Relaxed surfaces of Ra2Ba2O7 (Pmma)

Miller indices refer to the conventional cell with roughly a = 17.0 Å, b = 5.5 Å, c = 4.3 Å. A slab's termination, or an adsorbate's site, needn't be the most stable one. Unless it was free, the lattice is the bulk crystal's, which may come from another functional.

A (401) slab (16 Ba, 56 O and 16 Ra atoms), relaxed in r2SCAN+rVV10:
88
Lattice="5.4258 0 0 0 24.5956 0 0 0 27.2561" pbc="T T F"
O 2.713 0.452 7.955
O 0 3.268 8.399
Ra 2.713 22.245 8.467
O 2.713 19.624 8.633
O 2.713 5.969 8.669
O 2.713 18.155 8.744
Ba 0 18.904 8.783
Ba 0 0.356 8.881
Ra 2.713 3.111 9.017
Ra 2.713 15.527 9.017
O 0 22.369 8.992
O 0 16.256 9.118
O 0 14.779 9.204
O 2.713 12.793 9.267
O 2.713 0.3 9.439
O 2.713 11.316 9.409
Ba 0 12.241 9.42
Ba 0 5.771 9.689
Ra 2.713 8.614 9.657
O 0 3.017 9.865
O 2.713 5.803 10.144
O 0 8.314 10.073
O 2.713 21.924 11.014
O 0 19.142 11.203
O 0 0.123 11.434
Ra 2.713 19.118 11.464
Ba 0 21.895 11.606
O 2.713 2.833 11.709
O 2.713 16.451 11.653
O 2.713 14.977 11.756
Ba 0 15.802 11.794
O 0 11.548 12.01
O 0 13.035 11.952
Ra 2.713 12.287 12.082
Ra 2.713 24.576 12.146
O 2.713 9.615 12.35
Ba 0 2.699 12.445
O 2.713 8.145 12.479
Ba 0 8.871 12.465
O 2.713 21.773 12.476
Ra 2.713 5.496 12.748
O 0 5.304 12.804
O 0 24.549 12.905
O 2.713 2.671 13.175
O 2.713 18.749 14.081
O 0 21.466 14.351
Ra 2.713 15.924 14.508
O 0 16.115 14.452
Ba 0 12.548 14.791
O 2.713 13.274 14.777
Ba 0 18.72 14.811
O 2.713 24.242 14.78
O 2.713 11.805 14.906
Ra 2.713 21.44 15.111
Ra 2.713 9.133 15.174
O 0 9.871 15.246
O 0 8.385 15.305
Ba 0 5.617 15.462
O 2.713 6.443 15.5
O 2.713 18.587 15.548
O 2.713 4.968 15.604
Ba 0 24.121 15.65
Ra 2.713 2.302 15.792
O 0 21.297 15.822
O 0 2.278 16.053
O 2.713 24.091 16.242
O 2.713 15.617 17.112
O 0 13.106 17.183
O 0 18.403 17.391
Ra 2.713 12.806 17.599
Ba 0 15.649 17.567
Ba 0 9.179 17.836
O 2.713 10.104 17.847
O 2.713 21.119 17.817
O 2.713 8.627 17.989
O 0 5.164 18.138
O 0 6.641 18.052
Ra 2.713 5.892 18.239
Ra 2.713 18.309 18.239
O 0 23.646 18.264
Ba 0 21.064 18.375
Ba 0 2.516 18.473
O 2.713 3.265 18.512
O 2.713 1.796 18.623
O 2.713 15.451 18.587
Ra 2.713 23.77 18.789
O 0 18.151 18.857
O 2.713 20.967 19.301

A (001) slab (12 Ba, 42 O and 12 Ra atoms), relaxed in r2SCAN+rVV10:
66
Lattice="5.4258 0 0 0 17.1025 0 0 0 31.811" pbc="T T F"
Ra 2.713 4.276 8.158
O 0 4.276 8.646
O 2.713 1.712 9.209
O 2.713 6.84 9.209
Ba 0 2.224 10.056
Ba 0 6.327 10.056
O 2.713 2.652 10.361
O 2.713 5.899 10.361
O 0 8.951 11.009
O 0 16.703 11.009
Ra 2.713 8.56 11.52
Ra 2.713 17.094 11.52
O 0 0.511 12.186
O 0 8.04 12.186
Ra 2.713 4.276 12.464
O 0 4.276 12.607
O 2.713 11.104 12.607
O 2.713 14.55 12.607
Ba 0 10.634 13.274
Ba 0 15.02 13.274
O 2.713 1.698 13.629
O 2.713 6.853 13.629
O 2.713 10.18 13.776
O 2.713 15.474 13.776
Ba 0 2.159 14.216
Ba 0 6.392 14.216
O 0 12.827 14.684
O 2.713 2.626 14.782
O 2.713 5.926 14.782
Ra 2.713 12.827 14.874
O 0 9.033 15.346
O 0 16.621 15.346
Ra 2.713 0 15.905
Ra 2.713 8.551 15.905
O 0 0.481 16.465
O 0 8.07 16.465
Ra 2.713 4.276 16.937
O 2.713 11.177 17.029
O 2.713 14.477 17.029
O 0 4.276 17.127
Ba 0 10.711 17.595
Ba 0 14.943 17.595
O 2.713 1.629 18.034
O 2.713 6.922 18.034
O 2.713 10.25 18.182
O 2.713 15.404 18.182
Ba 0 2.083 18.537
Ba 0 6.469 18.537
O 2.713 2.553 19.204
O 2.713 5.999 19.204
O 0 12.827 19.204
Ra 2.713 12.827 19.347
O 0 9.063 19.625
O 0 16.591 19.625
Ra 2.713 0.009 20.291
Ra 2.713 8.542 20.291
O 0 0.4 20.802
O 0 8.151 20.802
O 2.713 11.203 21.449
O 2.713 14.45 21.449
Ba 0 10.775 21.755
Ba 0 14.879 21.755
O 2.713 10.263 22.601
O 2.713 15.391 22.601
O 0 12.827 23.165
Ra 2.713 12.827 23.653

A (301) slab (12 Ba, 42 O and 12 Ra atoms), relaxed in r2SCAN+rVV10 with the first 27 atoms held:
66
Lattice="5.4258 0 0 0 21.639 0 0 0 26.427" pbc="T T F"
Ba 0 14.287 11.302
O 0 5.354 11.517
O 2.713 8.151 11.453
O 2.713 13.538 11.482
O 2.713 2.639 11.584
O 0 0.111 12.119
Ra 2.713 10.954 12.088
Ba 0 8.177 12.157
Ra 2.713 5.415 12.256
Ba 0 2.652 12.354
O 0 10.718 12.392
Ra 2.713 21.514 12.423
O 2.713 8.19 12.927
O 0 5.475 12.994
O 2.713 18.93 13.029
O 2.713 2.678 13.058
Ba 0 18.181 13.209
O 2.713 17.492 13.359
O 0 15.61 13.876
Ra 2.713 14.88 14.002
O 0 14.151 14.127
O 2.713 12.268 14.644
Ba 0 11.58 14.794
O 2.713 5.444 14.945
O 0 2.647 15.01
O 2.713 10.831 14.974
O 2.713 21.571 15.077
O 2.713 10.751 7.941
O 2.713 5.206 8.054
O 0 8.009 8.07
Ra 2.713 7.921 8.743
Ra 2.713 13.385 8.664
Ba 0 10.632 8.891
Ra 2.713 2.513 9.025
Ba 0 5.147 8.992
O 0 13.141 9.073
O 0 2.636 9.44
O 2.713 10.803 9.428
O 2.713 5.281 9.543
O 2.713 21.627 9.538
O 0 8.009 9.557
Ba 0 21.073 9.781
O 2.713 20.201 9.881
Ra 2.713 17.686 10.531
O 0 18.388 10.507
O 0 16.918 10.764
O 2.713 14.941 10.998
Ba 0 5.442 15.645
O 0 19.102 15.566
Ba 0 0.016 15.709
Ra 2.713 8.192 15.691
Ra 2.713 2.744 15.766
Ra 2.713 18.864 15.911
O 0 8.023 16.013
O 2.713 5.432 16.434
O 0 2.691 16.499
O 2.713 16.253 16.474
Ba 0 15.364 16.589
O 2.713 21.6 16.564
O 2.713 14.81 16.802
O 0 12.937 17.231
O 0 11.486 17.507
Ra 2.713 12.156 17.477
O 2.713 9.692 18.121
Ba 0 8.964 18.276
O 2.713 8.24 18.426

A (201) slab (12 Ba, 42 O and 12 Ra atoms), relaxed in r2SCAN+rVV10:
66
Lattice="5.4258 0 0 0 19.2512 0 0 0 27.1539" pbc="T T F"
O 2.713 15.453 8.019
Ba 0 14.755 8.312
O 2.713 4.561 8.452
O 2.713 14.06 8.529
Ra 2.713 7.248 8.554
O 0 1.921 9.036
O 0 7.153 9.019
O 2.713 18.501 9.486
Ba 0 4.687 9.569
Ra 2.713 11.768 9.642
O 0 12.513 9.605
Ra 2.713 2.003 9.672
O 2.713 4.917 9.894
O 0 11.132 10.13
Ba 0 18.621 10.26
O 0 16.02 10.424
O 0 2.116 10.509
O 2.713 9.213 10.592
Ra 2.713 15.921 10.705
O 2.713 18.778 10.949
Ba 0 8.682 10.985
O 2.713 7.889 11.256
O 2.713 13.417 11.869
O 2.713 2.597 12.317
Ba 0 12.773 12.262
O 2.713 12.044 12.424
O 0 5.161 12.47
Ra 2.713 5.44 12.464
O 0 19.084 12.857
Ba 0 2.66 13.036
O 0 10.346 13.399
O 2.713 16.36 13.386
Ra 2.713 0 13.577
Ra 2.713 9.626 13.577
O 2.713 2.892 13.768
O 0 8.905 13.755
Ba 0 16.592 14.118
O 0 0.167 14.297
O 2.713 7.208 14.73
Ra 2.713 13.811 14.69
O 0 14.09 14.684
O 2.713 16.654 14.836
Ba 0 6.478 14.892
O 2.713 5.834 15.285
O 2.713 11.362 15.898
O 2.713 0.473 16.204
Ba 0 10.57 16.169
Ra 2.713 3.33 16.449
O 2.713 10.038 16.562
O 0 17.135 16.645
O 0 3.231 16.729
Ba 0 0.63 16.894
O 0 8.119 17.024
O 2.713 14.334 17.26
O 0 6.738 17.549
Ra 2.713 7.483 17.511
Ra 2.713 17.248 17.482
Ba 0 14.565 17.585
O 2.713 0.75 17.668
O 0 12.098 18.135
O 0 17.33 18.118
O 2.713 5.191 18.625
Ra 2.713 12.003 18.6
O 2.713 14.69 18.702
Ba 0 4.496 18.842
O 2.713 3.798 19.135

A (100) slab (8 Ba, 28 O and 8 Ra atoms), relaxed in r2SCAN+rVV10:
44
Lattice="5.4258 0 0 0 8.8381 0 0 0 33.0225" pbc="T T F"
Ra 2.713 3.581 8.111
O 0 3.775 8.611
O 2.713 1.236 9.49
O 2.713 5.585 9.577
Ba 0 5.918 10.093
Ba 0 1.84 10.216
O 2.713 2.342 10.493
O 2.713 6.584 10.649
O 0 8.248 11.703
O 0 3.853 11.821
Ra 2.713 8.775 12.122
Ra 2.713 4.389 12.301
O 0 0.529 12.686
O 0 4.96 12.797
O 2.713 2.047 13.907
O 2.713 6.515 13.902
Ba 0 2.593 14.384
Ba 0 7.083 14.353
O 2.713 3.192 14.843
O 2.713 7.666 14.823
Ra 2.713 0.859 16.524
O 0 1.246 16.525
Ra 2.713 5.278 16.499
O 0 5.665 16.498
O 2.713 3.247 18.199
O 2.713 7.611 18.179
Ba 0 7.012 18.638
Ba 0 2.664 18.67
O 2.713 2.096 19.12
O 2.713 6.466 19.115
O 0 0.541 20.225
O 0 4.948 20.337
Ra 2.713 8.808 20.721
Ra 2.713 4.356 20.9
O 0 8.272 21.201
O 0 3.829 21.32
O 2.713 2.165 22.374
O 2.713 6.761 22.529
Ba 0 6.259 22.807
Ba 0 1.499 22.93
O 2.713 1.166 23.446
O 2.713 5.655 23.532
O 0 8.194 24.411
Ra 2.713 8 24.912

A (401) slab (24 Ba, 84 O and 24 Ra atoms), relaxed in r2SCAN+rVV10 with the first 44 atoms held:
132
Lattice="5.4258 0 0 0 24.5956 0 0 0 33.4016" pbc="T T F"
O 2.713 18.768 14.106
O 0 16.189 14.276
O 0 21.465 14.425
Ra 2.713 15.912 14.544
Ba 0 12.501 14.849
O 2.713 13.269 14.777
O 2.713 24.243 14.758
O 2.713 11.799 14.899
Ba 0 18.671 14.87
O 0 9.862 15.144
O 0 8.382 15.185
Ra 2.713 9.122 15.164
Ra 2.713 21.42 15.164
O 2.713 6.445 15.429
Ba 0 5.743 15.48
Ba 0 24.169 15.459
O 2.713 4.975 15.552
O 2.713 18.597 15.571
Ra 2.713 2.332 15.785
O 0 21.375 15.904
O 0 2.055 16.053
O 2.713 24.071 16.223
O 2.713 15.592 17.178
O 0 13.013 17.349
O 0 18.289 17.498
Ra 2.713 12.736 17.617
O 2.713 10.093 17.85
O 2.713 21.067 17.831
Ba 0 9.326 17.921
Ba 0 15.495 17.943
O 2.713 8.623 17.972
Ra 2.713 5.946 18.237
O 0 6.687 18.216
Ra 2.713 18.244 18.237
O 0 5.206 18.258
O 2.713 3.269 18.502
Ba 0 20.993 18.532
O 2.713 1.799 18.625
Ba 0 2.567 18.553
O 2.713 15.421 18.643
Ra 2.713 23.751 18.858
O 0 18.199 18.977
O 0 23.475 19.126
O 2.713 20.896 19.296
O 2.713 0.445 7.943
O 0 3.257 8.365
Ra 2.713 22.234 8.48
O 2.713 5.975 8.607
O 2.713 19.624 8.633
O 2.713 18.157 8.756
Ba 0 18.896 8.762
Ba 0 0.351 8.866
Ra 2.713 3.106 8.998
Ra 2.713 15.53 9.019
O 0 22.39 8.996
O 0 14.772 9.141
O 0 16.249 9.06
O 2.713 12.799 9.278
O 2.713 0.306 9.428
O 2.713 11.321 9.406
Ba 0 12.256 9.429
Ba 0 5.801 9.541
Ra 2.713 8.632 9.638
O 0 3.061 9.84
O 0 8.298 10.012
O 2.713 5.799 10.082
O 2.713 21.919 11.031
O 0 19.204 11.165
O 0 0.133 11.426
Ra 2.713 19.104 11.482
Ba 0 21.867 11.611
O 2.713 2.824 11.688
O 2.713 16.447 11.657
O 2.713 14.974 11.767
Ba 0 15.788 11.764
O 0 11.549 12.029
O 0 13.035 11.987
Ra 2.713 12.296 12.087
Ra 2.713 24.569 12.117
O 2.713 9.614 12.328
Ba 0 2.733 12.426
O 2.713 8.143 12.45
Ba 0 8.884 12.43
O 2.713 21.78 12.496
Ra 2.713 5.497 12.708
O 0 5.295 12.94
O 0 24.589 12.893
O 2.713 2.657 13.155
O 2.713 12.411 20.247
O 0 9.773 20.462
O 0 15.074 20.509
Ra 2.713 9.571 20.693
O 2.713 17.884 20.906
Ba 0 6.184 20.971
O 2.713 6.925 20.952
Ba 0 12.335 20.976
O 2.713 5.454 21.074
Ra 2.713 2.772 21.314
Ra 2.713 15.094 21.285
O 0 2.033 21.414
O 0 3.519 21.373
O 2.713 0.094 21.634
Ba 0 23.876 21.637
O 2.713 12.244 21.714
O 2.713 23.217 21.744
Ba 0 17.796 21.79
Ra 2.713 20.56 21.92
O 0 14.935 21.976
O 0 20.46 22.237
O 2.713 17.744 22.371
O 2.713 9.269 23.32
O 0 6.77 23.39
O 0 12.007 23.561
Ra 2.713 6.436 23.763
Ba 0 9.267 23.86
Ba 0 2.812 23.972
O 2.713 3.747 23.995
O 2.713 14.762 23.974
O 2.713 2.269 24.124
O 0 0.296 24.261
O 0 23.414 24.341
Ra 2.713 11.962 24.404
O 0 17.274 24.406
Ra 2.713 24.134 24.383
Ba 0 14.717 24.535
Ba 0 20.768 24.64
O 2.713 21.507 24.646
O 2.713 9.093 24.795
O 2.713 20.039 24.769
Ra 2.713 17.429 24.921
O 0 11.811 25.037
O 2.713 14.623 25.459
